Relaxed structures from a DFT study of a free-standing 0.46 nm diameter [100] nanowire of Al3Ti (I4/mmm); D022 structure, 4 atoms per repeat

They can include metastable forms, forms that only their symmetry keeps from distorting, and reference structures, such as a clean host or a free molecule. Many lattices were held, and may come from another functional.

A wire (3 Al and 1 Ti atoms), relaxed in PBEsol:
4
Lattice="3.8223 0 0 0 13.9 0 0 -6.95 12.0378" pbc="T F F"
Al 1.911 4.385 5.004
Ti 0 2.618 5.164
Al 1.911 2.464 6.932
Al 0 4.433 6.976

A wire (3 Al and 1 Ti atoms, spin-polarized), relaxed in r2SCAN:
4
Lattice="3.8223 0 0 0 13.9 0 0 -6.95 12.0378" pbc="T F F"
Al 1.911 4.415 5.022
Ti 0 2.603 5.146
Al 0 4.402 6.945
Al 1.911 2.48 6.962
